Cs2VF2Br4 (I4/mmm)

Cs2VF2Br4 was built from Rb2VF2Br4 (I4/mmm; itself a constructed crystal) by replacing Rb by Cs.

We optimised the atoms and lattice with plane-wave HSE06 in VASP, keeping the symmetry. For comparison we relaxed it with r2SCAN (VASP), the machine-learned potential MACE-MPA-0+D3(BJ) and PBEsol (GPAW).

Computing times, on virtual CPUs of a shared Intel Xeon server
Method | k-points | One run
HSE06 (VASP) | 2×2×2 | not given
PBEsol (GPAW) | 5×5×5 | 2.5 min on 6 CPUs
r2SCAN (VASP) | 5×5×5 | not given
MACE-MPA-0+D3(BJ) | n/a | under 1 s on 1 CPU
One run is the wall time to compute the 9-atom cell from scratch, at fixed geometry with those k-points, plus any analysis of its bands, orbitals and charges, which differs between methods. Semilocal runs correct the energies, forces and stresses of HSE06 (VASP) for a coarse k-mesh, and a single run's time leaves them out.

The formation energy's elemental references include the Br2 molecule. The HSE06 k-mesh is coarse, which can put its gap about 0.05 eV off. The spins were started parallel, and another order may lie lower.

The crystal is tetragonal (I4/mmm). Its primitive cell in POSCAR format:
Cs2VF2Br4
1.0
-3.9119 3.9119 5.0962
3.9119 -3.9119 5.0962
3.9119 3.9119 -5.0962
F V Br Cs
2 1 4 2
Direct
0.173 0.173 0
0.827 0.827 0
0 0 0
0.228 0.228 0.456
0.772 0.772 0.544
0.228 0.772 0
0.772 0.228 0
0.75 0.25 0.5
0.25 0.75 0.5

Cs has 8 Br at 3.77 Å; V has 4 Br at 2.52 and 2 F at 1.76 Å.

At 0 K, MACE-MPA-0+D3(BJ) finds it unstable, with imaginary vibration at the zone centre (down to 29i cm⁻¹).

Band gap (eV): HSE06 gives 2.59, r2SCAN gives 1.15, PBEsol gives 0.45
Formation energy (eV/atom): HSE06 gives −2.108, r2SCAN gives −2.191, PBEsol gives −1.957
Spin moment per atom (μB): HSE06 gives 0.11, r2SCAN gives 0.11, PBEsol gives 0.11
Volume per atom (Å³): HSE06 gives 34.66, r2SCAN gives 33.15, MACE-MPA-0+D3(BJ) gives 32.37, PBEsol gives 31.91

In HSE06 the conduction edge is mainly V d. PBEsol+DMFT in the program w2dynamics has no result, as its self-consistent loop didn't settle.